Relaxed structures from a DFT study of F on O's site in amorphous In-Ga-Zn oxide (In:Ga:Zn = 3:2:1)

They can include metastable forms and reference structures, such as a clean host or a free molecule. Learned potentials proposed many of the starting structures, and made any amorphous part.

A periodic cell (FGa24In36O101Zn12, charge +1), relaxed in r2SCAN:
174
Lattice="13.0751 0 0 0 13.0751 0 0 0 13.0751" pbc="T T T"
O 6.477 3.028 0.095
O 8.787 9.243 0.06
In 7.753 7.38 0.295
O 11.71 0.401 0.401
In 8.162 1.93 0.598
In 12.211 2.393 0.646
Zn 2.306 2.859 0.743
O 1.113 1.23 0.797
O 4.183 6.087 0.836
Zn 12.496 7.454 0.781
O 1.141 11.644 0.848
In 9.387 4.737 0.892
O 6.014 8.593 0.91
O 0.463 3.88 1.114
In 7.116 12.133 1.053
O 10.76 11.134 1.188
In 5.598 4.483 1.335
O 7.417 5.548 1.26
O 3.19 9.109 1.305
O 3.529 0.003 1.538
Ga 4.476 7.748 1.582
In 12.696 10.446 1.607
Ga 9.658 9.669 1.714
O 9.034 0.434 1.8
O 10.98 8.266 1.853
O 6.555 0.85 2.02
O 3.944 3.19 2.062
Ga 1.729 13.013 2.13
Zn 4.699 1.316 2.276
O 0.477 6.866 2.319
O 7.99 10.723 2.252
O 10.917 5.009 2.41
In 10.933 12.984 2.4
O 8.598 3.217 2.474
F 8.375 7.985 2.477
Ga 3.324 10.342 2.739
In 0.031 4.908 2.807
O 11.751 2.048 2.861
In 6.637 9.217 2.993
O 5.117 10.726 2.972
O 12.869 12.587 3.07
In 10.396 6.889 3.322
O 5.321 7.595 3.269
Zn 10.356 3.372 3.4
O 1.67 1.328 3.496
O 5.654 4.709 3.504
O 2.311 11.694 3.454
In 8.093 1.069 3.584
O 13.039 9.793 3.57
O 1.834 4.403 3.7
Zn 7.642 4.495 3.72
O 9.975 9.948 3.689
Ga 3.667 4.179 3.817
In 1.067 7.949 3.885
O 2.855 9.031 3.976
Ga 12.978 1.364 4.111
Zn 8.634 11.277 4.155
O 4.682 0.657 4.294
O 8.94 5.828 4.32
O 9.872 12.911 4.275
Ga 5.385 6.33 4.631
Ga 11.436 9.51 4.629
In 5.473 11.759 4.728
Ga 2.954 1.205 4.762
O 11.654 7.707 4.846
In 0.67 11.548 4.806
O 7.431 2.604 4.858
O 7.178 9.962 4.895
O 12.335 5.032 4.963
O 3.734 5.697 5.05
O 7.296 12.695 4.961
O 10.298 2.776 5.232
O 3.661 2.881 5.214
Zn 1.371 4.254 5.509
O 12.656 0.187 5.614
O 0.235 2.608 5.586
In 5.565 2.075 5.747
O 1.389 7.48 5.827
Ga 2.991 9.427 5.758
Ga 11.743 3.589 6.014
O 6.588 6.208 5.968
O 11.91 10.688 5.962
O 4.219 10.921 6.127
O 2.256 0.292 6.177
In 10.724 12.61 6.189
Ga 8.703 2.706 6.26
In 8.667 6.396 6.336
O 1.547 10.394 6.326
In 12.609 6.584 6.497
Ga 8.071 9.775 6.524
O 4.087 8.246 6.59
O 9.129 8.375 6.806
O 8.653 4.351 6.935
O 9.188 11.279 6.875
Zn 0.682 1.177 6.981
In 2.989 6.448 7.008
O 5.552 0.314 7.137
O 8.957 1.097 7.102
O 1.169 5.143 7.187
In 7.505 12.58 7.234
O 6.253 2.998 7.435
O 10.62 6.31 7.5
Zn 6.337 5.001 7.617
O 6.804 10.555 7.627
In 3.478 12.412 7.555
In 0.028 10.066 7.721
O 11.641 3.763 7.809
In 5.034 9.581 7.869
O 4.468 5.372 8.077
O 12.805 7.975 8.098
O 11.067 12.958 8.259
In 10.577 8.105 8.588
In 9.747 4.632 8.688
O 7.769 6.013 8.685
O 0.539 1.763 8.765
In 0.425 3.924 8.82
O 0.898 11.733 8.804
In 5.481 1.689 8.895
O 11.376 10.064 8.923
O 3.599 10.765 8.857
O 3.566 0.823 8.98
Ga 9.71 1.053 9.02
O 2.627 7.383 8.97
Zn 9.907 11.303 8.954
O 5.619 8.083 9.182
O 8.412 12.689 9.295
O 9.329 2.735 9.524
O 2.412 3.665 9.501
Ga 4.004 4.55 9.63
Ga 7.314 7.457 9.68
O 8.837 8.558 9.698
In 12.636 0.124 9.769
In 0.782 7.319 9.981
Ga 2.115 10.916 9.964
Ga 4.089 7.516 10.07
O 5.192 3.292 10.17
O 0.246 5.356 10.307
In 2.397 1.825 10.367
O 1.011 9.434 10.433
O 10.383 4.936 10.586
O 11.557 7.79 10.633
O 6.057 0.683 10.661
O 10.764 0.836 10.674
Ga 7.334 12.502 10.841
O 4.216 5.878 10.94
O 7.125 10.672 10.952
O 9.979 10.759 11.046
O 1.148 0.424 11.144
Zn 10.611 2.972 11.088
In 12.019 9.807 11.103
Ga 8.592 9.533 11.292
O 7.05 7.967 11.48
O 3.978 8.701 11.488
Ga 10.926 6.316 11.583
O 12.38 11.789 11.555
O 12.518 3.053 11.724
O 2.732 11.162 11.68
Zn 5.417 2.284 11.787
O 3.607 1.625 12.143
Ga 0.365 4.635 12.11
O 1.77 7.158 12.057
In 5.67 9.642 12.09
In 10.373 12.474 12.21
O 2.221 4.278 12.387
Ga 3.055 5.9 12.399
O 8.242 13.015 12.436
In 2.1 9.22 12.473
In 3.766 12.686 12.608
Ga 0.405 12.893 12.715
O 12.235 5.888 12.803
O 9.544 6.435 12.823
O 5.512 11.569 12.953
O 9.948 2.932 13.061
O 13.05 9.18 13.055

A periodic cell (FGa24In36O101Zn12, charge +1), relaxed in HSE06:
174
Lattice="13.0751 0 0 0 13.0751 0 0 0 13.0751" pbc="T T T"
O 13.068 9.2 0.008
O 6.448 2.998 0.133
O 8.794 9.223 0.06
In 7.757 7.37 0.284
O 11.702 0.407 0.392
In 8.153 1.942 0.63
In 12.192 2.394 0.663
O 1.108 1.259 0.804
O 4.186 6.087 0.835
Zn 12.495 7.472 0.815
O 1.159 11.685 0.815
Zn 2.201 2.971 0.92
In 9.381 4.743 0.912
O 6.019 8.584 0.903
In 7.134 12.133 1.034
O 0.389 3.873 1.218
O 7.406 5.54 1.224
O 10.776 11.123 1.199
In 5.592 4.488 1.336
O 3.191 9.098 1.304
O 3.534 0.017 1.531
Ga 4.485 7.745 1.575
In 12.73 10.507 1.599
Ga 9.674 9.657 1.707
O 9.034 0.454 1.817
O 10.938 8.217 1.862
O 6.563 0.824 2.026
O 3.931 3.21 2.087
Ga 1.74 13.022 2.109
O 7.987 10.721 2.232
Zn 4.709 1.328 2.259
O 0.488 6.875 2.349
O 10.89 5.014 2.441
In 10.922 12.974 2.394
O 8.591 3.226 2.482
F 8.339 7.967 2.478
Ga 3.325 10.321 2.737
O 11.728 2 2.871
In 0.008 4.949 2.868
In 6.638 9.22 2.979
O 5.109 10.711 2.978
O 12.852 12.538 3.035
In 10.352 6.885 3.345
O 5.317 7.606 3.265
Zn 10.353 3.348 3.401
O 2.29 11.669 3.416
O 1.663 1.296 3.506
O 5.655 4.722 3.496
O 13.031 9.768 3.542
In 8.088 1.047 3.594
O 1.831 4.396 3.71
Zn 7.64 4.493 3.734
O 9.969 9.926 3.675
Ga 3.663 4.194 3.838
In 1.084 7.961 3.9
O 2.859 9.037 3.997
Ga 12.973 1.35 4.108
Zn 8.636 11.258 4.142
O 4.688 0.658 4.293
O 9.876 12.893 4.276
O 8.908 5.845 4.351
Ga 5.385 6.336 4.619
Ga 11.434 9.486 4.599
In 5.481 11.767 4.698
Ga 2.962 1.205 4.759
In 0.657 11.518 4.763
O 7.436 2.582 4.859
O 11.619 7.691 4.853
O 7.181 9.953 4.877
O 12.336 5.018 4.987
O 7.295 12.68 4.95
O 3.739 5.71 5.056
O 10.294 2.771 5.242
O 3.68 2.874 5.203
Zn 1.354 4.248 5.518
O 12.677 0.151 5.582
O 0.22 2.588 5.578
In 5.571 2.077 5.74
O 1.352 7.413 5.812
Ga 3.022 9.494 5.758
O 11.903 10.663 5.935
Ga 11.739 3.571 6.025
O 6.568 6.217 5.97
O 4.236 10.959 6.113
O 2.302 0.305 6.191
In 10.746 12.564 6.165
Ga 8.697 2.712 6.266
O 1.515 10.372 6.285
In 8.636 6.394 6.369
In 12.588 6.576 6.508
Ga 8.055 9.769 6.51
O 4.047 8.288 6.627
O 9.083 8.363 6.842
O 9.18 11.272 6.84
O 8.694 4.353 6.941
Zn 0.701 1.153 6.958
In 2.968 6.471 7.011
O 5.597 0.341 7.133
O 8.922 1.112 7.122
O 1.181 5.129 7.2
In 7.522 12.571 7.223
O 6.243 3.033 7.405
O 10.618 6.327 7.516
In 3.563 12.457 7.544
Zn 6.288 5.035 7.623
O 6.787 10.558 7.606
In 0.015 10.057 7.699
O 11.671 3.785 7.812
In 5.031 9.585 7.899
O 4.418 5.378 8.09
O 12.806 7.978 8.095
O 11.076 12.965 8.215
In 10.573 8.105 8.604
O 0.546 1.755 8.736
In 9.782 4.629 8.681
O 7.746 6.025 8.671
In 0.457 3.91 8.815
O 3.593 10.8 8.829
O 0.863 11.701 8.809
O 3.622 0.872 8.938
In 5.531 1.737 8.881
O 11.372 10.053 8.909
Zn 9.931 11.306 8.941
Ga 9.72 1.05 8.998
O 2.619 7.391 8.981
O 5.608 8.085 9.197
O 8.454 12.658 9.28
O 9.371 2.736 9.513
O 2.404 3.648 9.583
Ga 3.989 4.546 9.645
In 12.64 0.129 9.745
Ga 7.31 7.458 9.684
O 8.844 8.538 9.727
Ga 2.107 10.902 9.943
In 0.778 7.32 9.975
Ga 4.076 7.514 10.086
O 5.218 3.321 10.162
O 0.257 5.354 10.288
In 2.445 1.779 10.359
O 1.011 9.425 10.437
O 6.18 0.732 10.594
O 10.777 0.814 10.641
O 10.378 4.965 10.576
O 11.56 7.805 10.642
Ga 7.382 12.499 10.829
O 4.185 5.875 10.951
O 7.148 10.673 10.966
O 1.114 0.469 11.129
Zn 10.588 2.994 11.101
In 12.039 9.815 11.104
O 10.008 10.746 11.062
Ga 8.615 9.534 11.3
O 7.042 7.955 11.483
O 3.991 8.726 11.483
Ga 10.921 6.331 11.591
O 12.391 11.794 11.551
O 2.715 11.16 11.66
Zn 5.459 2.265 11.756
O 12.476 3.084 11.772
O 3.691 1.512 12.044
O 1.785 7.176 12.037
Ga 0.341 4.656 12.083
In 5.696 9.628 12.091
In 10.394 12.48 12.183
Ga 3.037 5.902 12.416
O 8.267 13.002 12.442
O 2.161 4.309 12.479
In 2.105 9.22 12.462
In 3.769 12.635 12.626
Ga 0.403 12.93 12.701
O 12.251 5.922 12.793
O 9.539 6.416 12.825
O 5.527 11.551 12.953
O 9.913 2.944 13.073

A periodic cell (FGa24In36O101Zn12, charge -1), relaxed in r2SCAN:
174
Lattice="13.0751 0 0 0 13.0751 0 0 0 13.0751" pbc="T T T"
O 8.656 9.223 0.077
O 11.688 0.401 0.424
O 4.361 6.032 0.422
In 7.695 7.332 0.441
In 8.147 1.81 0.592
In 12.2 2.401 0.737
Zn 2.239 2.845 0.725
O 1.122 1.164 0.788
Zn 12.496 7.378 0.82
In 9.37 4.656 0.868
O 1.019 11.588 0.875
O 10.716 11.094 1.047
In 5.52 4.331 1.13
O 5.867 8.41 1.18
O 3.143 9.263 1.198
In 7.076 11.998 1.165
O 0.529 3.778 1.352
O 7.42 5.449 1.355
Ga 4.184 7.635 1.405
O 3.98 2.948 1.525
O 3.511 12.77 1.537
In 12.607 10.319 1.635
Ga 9.591 9.657 1.733
O 8.972 0.322 1.836
O 10.965 8.296 1.834
O 6.491 0.772 1.986
Zn 4.607 1.25 2.132
Ga 1.66 12.968 2.134
O 10.916 4.881 2.328
O 7.951 10.574 2.334
In 10.888 12.876 2.422
O 8.504 3.14 2.485
F 8.395 7.994 2.486
O 0.087 6.846 2.603
Ga 3.433 10.573 2.578
O 3.209 6.809 2.698
O 11.654 1.987 2.874
In 0.194 4.812 3.031
O 5.247 10.82 2.956
O 12.85 12.565 3.109
O 5.49 4.704 3.222
In 10.669 6.756 3.289
In 6.503 9.009 3.32
Zn 10.256 3.361 3.41
Zn 7.479 4.864 3.389
O 1.629 1.37 3.462
O 10.277 10.264 3.544
O 2.336 11.761 3.502
In 8.029 1.135 3.584
In 1.569 7.868 3.636
O 0.126 9.671 3.559
Ga 3.771 5.303 3.671
O 2.086 4.607 3.921
O 3.118 9.249 3.93
Ga 12.93 1.354 4.081
Zn 8.668 11.265 4.136
O 4.598 0.89 4.222
O 8.962 5.849 4.198
O 9.826 12.98 4.305
Ga 11.562 9.496 4.558
In 5.371 12.029 4.622
Ga 2.861 1.28 4.788
In 0.719 11.552 4.841
O 7.335 2.586 4.921
O 12.161 5.104 4.893
O 7.275 12.683 4.92
O 11.334 7.756 5.026
O 7.51 9.914 4.968
Ga 5.519 7.317 5.236
O 10.252 2.832 5.257
O 4.152 6.052 5.295
O 0.247 2.68 5.508
O 12.611 0.235 5.606
O 3.397 2.763 5.741
Zn 1.846 3.953 5.71
O 1.468 7.474 5.667
Ga 3.148 9.606 5.703
In 5.438 2.311 5.78
O 11.995 10.695 5.928
Ga 11.747 3.629 5.98
O 2.143 0.156 6.081
O 4.332 11.046 6.108
In 8.877 6.455 6.196
In 10.72 12.631 6.17
Ga 8.632 2.78 6.258
O 6.783 6.558 6.314
In 12.68 6.625 6.364
O 1.635 10.373 6.36
O 4.283 8.372 6.532
Ga 8.166 9.791 6.648
Zn 0.647 1.171 6.94
O 8.597 4.444 6.937
O 9.237 11.326 6.936
In 2.961 6.536 7.007
O 5.537 0.391 7.065
O 8.91 1.163 7.131
O 1.186 5.152 7.109
O 9.131 8.367 7.072
In 7.493 12.628 7.16
O 6.247 3.073 7.503
O 10.649 6.266 7.521
In 3.459 12.445 7.496
Zn 6.425 5.094 7.678
In 0.031 10.042 7.692
O 6.866 10.62 7.697
O 11.613 3.723 7.78
O 4.458 5.388 7.999
O 12.843 7.948 8.036
In 5.13 9.645 7.995
O 11.056 12.985 8.25
In 10.582 8.048 8.642
O 0.521 1.745 8.716
In 0.407 3.913 8.713
In 9.665 4.646 8.732
O 3.591 10.783 8.813
O 0.864 11.729 8.775
O 3.549 0.799 8.939
In 5.488 1.653 8.873
O 2.643 7.53 8.89
O 11.375 10.025 8.919
Zn 9.939 11.326 8.939
Ga 9.666 1.056 9.02
O 7.702 5.764 9.077
O 5.667 8.055 9.215
O 8.405 12.67 9.296
O 2.375 3.623 9.41
Ga 3.987 4.485 9.487
O 9.312 2.736 9.554
In 12.602 0.133 9.759
In 0.787 7.321 9.922
Ga 7.284 7.303 9.887
O 8.859 8.325 9.943
Ga 2.089 10.905 9.902
Ga 4.09 7.527 10.043
O 5.052 3.194 10.177
O 0.254 5.351 10.198
In 2.397 1.801 10.336
O 0.985 9.424 10.387
O 6.054 0.588 10.615
O 10.455 4.91 10.594
O 11.59 7.759 10.636
O 10.723 0.809 10.683
O 4.105 5.836 10.757
Ga 7.333 12.407 10.836
O 7.092 10.564 10.938
O 9.974 10.736 11.025
O 1.05 0.501 11.147
Zn 10.578 2.931 11.118
In 12.008 9.791 11.101
Ga 8.61 9.528 11.328
O 3.95 8.728 11.45
O 12.365 11.772 11.53
Ga 10.865 6.326 11.605
O 2.614 11.179 11.633
O 6.844 7.776 11.651
Zn 5.413 2.17 11.775
O 12.462 3.049 11.812
O 3.627 1.454 12.041
Ga 0.29 4.646 11.958
O 1.769 7.134 11.988
Ga 3.015 5.798 12.248
In 5.686 9.504 12.207
In 10.358 12.442 12.239
O 2.081 4.232 12.314
In 2.046 9.229 12.417
O 8.205 12.894 12.457
In 3.791 12.569 12.57
Ga 0.365 12.867 12.717
O 12.228 5.864 12.779
O 9.485 6.402 12.841
O 6.61 2.996 12.983
O 13.029 9.098 13.042
O 5.515 11.439 12.977
O 9.924 2.851 13.071

A periodic cell (FGa24In36O101Zn12, charge -1), relaxed in HSE06:
174
Lattice="13.0751 0 0 0 13.0751 0 0 0 13.0751" pbc="T T T"
O 9.898 2.862 0.011
O 13.035 9.156 0.013
O 8.674 9.203 0.077
O 11.689 0.41 0.405
O 4.337 6.035 0.431
In 7.696 7.332 0.446
In 8.145 1.825 0.625
O 1.112 1.2 0.777
In 12.194 2.397 0.752
Zn 2.186 2.923 0.82
O 1.114 11.641 0.78
In 9.361 4.661 0.88
Zn 12.465 7.432 0.861
O 10.75 11.089 1.04
In 5.505 4.352 1.129
In 7.113 12.001 1.131
O 5.864 8.403 1.181
O 3.135 9.244 1.201
O 7.413 5.443 1.352
Ga 4.188 7.63 1.409
O 3.972 2.981 1.511
O 0.469 3.737 1.487
O 3.539 12.863 1.522
In 12.695 10.469 1.639
Ga 9.625 9.661 1.716
O 8.979 0.335 1.846
O 10.874 8.208 1.844
O 6.511 0.746 1.993
Zn 4.644 1.299 2.104
Ga 1.709 12.983 2.081
O 7.965 10.579 2.302
O 10.861 4.893 2.369
In 10.877 12.87 2.418
O 8.496 3.126 2.504
F 8.321 7.963 2.502
O 0.136 6.86 2.59
Ga 3.426 10.485 2.612
O 3.236 6.83 2.729
O 11.638 1.919 2.886
O 5.226 10.775 2.962
O 12.825 12.408 3.002
In 0.18 4.872 3.084
O 5.474 4.715 3.221
In 10.546 6.755 3.313
In 6.497 8.987 3.33
Zn 10.253 3.332 3.417
Zn 7.458 4.87 3.385
O 2.326 11.724 3.429
O 1.609 1.304 3.469
O 0.131 9.64 3.522
O 10.282 10.238 3.523
In 8.029 1.11 3.595
Ga 3.772 5.325 3.699
In 1.572 7.848 3.669
O 2.088 4.621 3.927
O 3.096 9.229 3.978
Ga 12.933 1.38 4.088
Zn 8.671 11.238 4.11
O 4.604 0.894 4.213
O 8.896 5.865 4.255
O 9.832 12.954 4.312
Ga 11.572 9.456 4.506
In 5.37 12.041 4.56
Ga 2.868 1.266 4.778
In 0.72 11.502 4.769
O 7.334 2.546 4.933
O 12.168 5.085 4.934
O 7.549 9.871 4.944
O 7.269 12.653 4.901
O 11.331 7.731 5.004
O 10.255 2.825 5.272
O 4.137 6.068 5.328
Ga 5.5 7.334 5.264
O 12.652 0.175 5.525
O 0.236 2.655 5.512
O 3.402 2.759 5.705
Zn 1.846 3.951 5.708
O 1.432 7.422 5.679
Ga 3.169 9.651 5.732
In 5.435 2.309 5.775
O 11.991 10.654 5.893
Ga 11.744 3.613 6.007
O 2.194 0.148 6.085
O 4.343 11.09 6.065
In 10.771 12.542 6.129
Ga 8.627 2.786 6.261
In 8.832 6.452 6.253
O 1.601 10.353 6.313
O 6.752 6.579 6.358
In 12.651 6.613 6.383
O 4.273 8.403 6.562
Ga 8.166 9.786 6.633
Zn 0.672 1.119 6.908
O 9.234 11.322 6.909
O 8.621 4.439 6.954
In 2.934 6.547 7.027
O 5.58 0.419 7.066
O 1.197 5.127 7.129
O 9.109 8.364 7.1
In 7.509 12.621 7.13
O 8.845 1.192 7.17
O 6.205 3.119 7.477
O 10.632 6.284 7.543
In 3.556 12.487 7.473
Zn 6.372 5.124 7.711
In 0.018 10.032 7.664
O 6.851 10.62 7.658
O 11.633 3.746 7.798
O 4.405 5.403 8.04
O 12.838 7.951 8.037
In 5.144 9.634 8.028
O 11.068 13 8.185
O 0.526 1.731 8.67
In 0.427 3.897 8.72
In 9.668 4.647 8.745
In 10.571 8.057 8.659
O 3.588 10.798 8.76
O 0.837 11.698 8.767
O 3.604 0.837 8.9
In 5.537 1.699 8.861
O 2.633 7.543 8.906
O 11.373 10.022 8.904
Zn 9.961 11.335 8.918
Ga 9.672 1.057 8.992
O 7.694 5.773 9.086
O 5.657 8.055 9.246
O 8.45 12.64 9.285
O 2.358 3.604 9.5
Ga 3.961 4.482 9.521
O 9.343 2.735 9.557
In 12.608 0.134 9.72
In 0.778 7.333 9.923
Ga 7.284 7.304 9.909
Ga 2.091 10.892 9.867
O 8.855 8.325 9.963
Ga 4.073 7.522 10.066
O 5.077 3.218 10.173
O 0.262 5.36 10.184
In 2.446 1.751 10.325
O 0.983 9.428 10.396
O 6.16 0.637 10.558
O 10.744 0.788 10.639
O 10.463 4.936 10.59
O 11.58 7.784 10.649
O 4.065 5.836 10.783
Ga 7.379 12.413 10.821
O 7.112 10.574 10.958
O 10.002 10.725 11.045
O 1.037 0.532 11.111
Zn 10.565 2.946 11.131
In 12.025 9.806 11.111
Ga 8.628 9.536 11.34
O 3.962 8.729 11.469
O 12.38 11.788 11.512
Ga 10.85 6.347 11.615
O 2.656 11.165 11.582
Zn 5.452 2.158 11.749
O 6.838 7.773 11.668
O 12.428 3.087 11.858
Ga 0.249 4.685 11.943
O 3.694 1.374 11.972
O 1.764 7.174 11.968
In 5.697 9.499 12.214
In 10.384 12.45 12.213
Ga 2.978 5.824 12.27
O 2.008 4.297 12.41
In 2.044 9.248 12.412
O 8.233 12.894 12.456
In 3.789 12.528 12.593
Ga 0.369 12.916 12.683
O 12.222 5.917 12.782
O 9.449 6.373 12.822
O 6.589 2.977 13.026
O 5.528 11.426 12.988

A periodic cell (Ga24In36O102Zn12), relaxed in r2SCAN:
174
Lattice="13.0751 0 0 0 13.0751 0 0 0 13.0751" pbc="T T T"
O 8.683 9.068 0.025
O 13.022 9.049 0.13
In 7.674 7.188 0.253
O 11.75 0.328 0.373
In 8.222 1.748 0.493
O 4.504 6.005 0.549
In 12.193 2.344 0.635
Zn 2.263 2.822 0.742
O 1.172 1.139 0.758
O 1.171 11.577 0.778
Zn 12.315 7.368 0.901
O 10.821 10.984 0.891
In 9.317 4.562 1.004
In 7.227 11.975 1.022
O 6.002 8.401 1.144
In 5.576 4.215 1.226
O 0.481 3.766 1.26
O 3.322 9.207 1.28
O 7.406 5.503 1.5
O 3.997 2.872 1.567
Ga 9.725 9.623 1.59
O 3.562 12.693 1.581
O 8.992 0.121 1.695
Ga 4.36 7.547 1.686
In 12.756 10.462 1.687
O 10.57 7.978 1.841
O 6.53 0.698 1.877
Zn 4.656 1.163 2.116
Ga 1.713 12.932 2.1
O 8.067 10.47 2.209
O 8.59 2.866 2.337
O 10.865 4.776 2.444
In 10.907 12.807 2.371
O 3.029 6.694 2.651
O 12.984 6.821 2.693
Ga 3.465 10.527 2.653
O 11.687 1.88 2.78
In 0.083 4.765 2.96
O 12.85 12.328 2.964
In 6.574 9.257 3.118
O 5.223 10.847 3.18
O 5.363 4.645 3.31
O 1.601 1.298 3.442
Zn 10.22 3.139 3.353
O 10.431 10.306 3.403
In 7.998 0.982 3.481
Zn 7.025 5.777 3.501
In 10.719 6.643 3.485
O 2.321 11.708 3.504
Ga 3.603 5.199 3.634
O 5.704 7.445 3.633
O 0.164 9.579 3.556
In 1.501 7.799 3.66
O 1.932 4.477 3.873
O 3.101 9.154 3.954
Ga 12.933 1.449 4.053
Zn 8.763 11.149 4.093
O 4.577 0.88 4.189
O 8.783 6.23 4.183
O 9.824 12.96 4.222
Ga 11.6 9.504 4.539
Ga 2.845 1.255 4.778
O 7.784 9.535 4.794
In 0.705 11.571 4.823
O 7.326 12.426 4.794
O 7.379 2.367 4.897
O 12.067 5.167 4.906
In 5.299 12.099 4.887
O 11.311 7.826 5.138
O 10.316 2.755 5.209
O 3.845 5.862 5.352
Ga 5.238 7.053 5.405
O 12.558 0.259 5.458
O 0.203 2.726 5.46
In 5.442 2.376 5.657
O 3.368 2.746 5.709
Zn 1.834 3.955 5.725
O 1.426 7.543 5.739
Ga 3.074 9.497 5.718
O 12.035 10.711 5.906
O 2.027 0.13 6.011
Ga 11.711 3.673 5.978
In 10.697 12.677 6.113
Ga 8.683 2.697 6.16
O 6.664 6.292 6.187
O 4.21 10.965 6.226
In 8.778 6.434 6.261
In 12.629 6.626 6.426
O 1.64 10.409 6.42
O 4.267 8.277 6.519
Ga 8.193 9.709 6.553
O 5.684 0.384 6.826
Zn 0.545 1.221 6.848
O 8.66 4.36 6.841
O 9.283 11.236 6.802
O 9.036 1.09 7.058
O 1.096 5.103 7.136
In 2.806 6.476 7.121
In 7.577 12.591 7.058
O 8.939 8.266 7.265
O 6.163 3.052 7.455
O 10.625 6.248 7.51
O 6.836 10.594 7.454
In 2.907 12.133 7.573
Zn 6.332 4.998 7.707
In 13.073 9.964 7.682
O 11.591 3.684 7.778
In 5.128 9.649 7.959
O 4.395 5.403 8.082
O 12.855 7.892 8.119
O 11.132 12.905 8.197
O 0.48 1.693 8.635
In 5.401 1.502 8.683
In 9.65 4.565 8.675
In 10.573 7.974 8.708
O 3.497 0.618 8.783
In 0.34 3.852 8.812
Zn 10.003 11.267 8.846
O 0.988 11.608 8.793
O 11.377 9.951 8.921
O 3.558 10.592 8.894
Ga 9.743 1 8.979
O 7.7 5.735 8.957
O 2.616 7.491 8.966
O 5.667 8.02 9.133
O 8.496 12.569 9.194
O 2.319 3.546 9.421
O 9.312 2.662 9.524
Ga 3.916 4.434 9.535
In 12.684 0.089 9.72
Ga 7.281 7.268 9.803
In 0.789 7.269 10.039
Ga 4.132 7.45 10.037
O 8.876 8.217 10.011
Ga 2.115 10.71 10.03
O 4.857 2.974 10.082
In 2.589 1.718 10.317
O 0.305 5.311 10.29
O 6.138 0.557 10.433
O 10.551 4.865 10.472
O 0.96 9.33 10.545
O 10.804 0.782 10.621
O 11.573 7.711 10.715
Ga 7.379 12.354 10.704
O 4.144 5.769 10.814
O 7.108 10.512 10.897
O 10.016 10.678 11.034
O 1.161 0.458 11.085
Zn 10.622 2.926 11.07
In 12.01 9.729 11.218
Ga 8.634 9.502 11.299
O 3.951 8.647 11.439
O 12.444 11.738 11.461
Ga 10.864 6.206 11.611
O 6.743 7.665 11.561
Zn 5.537 2.095 11.672
O 12.534 3.036 11.746
O 2.686 11.042 11.717
O 3.778 1.312 12.03
Ga 0.364 4.629 12.076
O 1.807 7.058 12.119
In 5.673 9.431 12.19
In 10.425 12.422 12.16
O 8.255 12.876 12.309
O 2.18 4.229 12.386
Ga 3.133 5.798 12.378
In 2.103 9.111 12.57
In 3.836 12.456 12.629
O 9.379 6.137 12.728
Ga 0.455 12.845 12.651
O 12.202 5.829 12.835
O 6.654 2.979 12.943
O 9.991 2.837 13.014
O 5.582 11.342 13.013
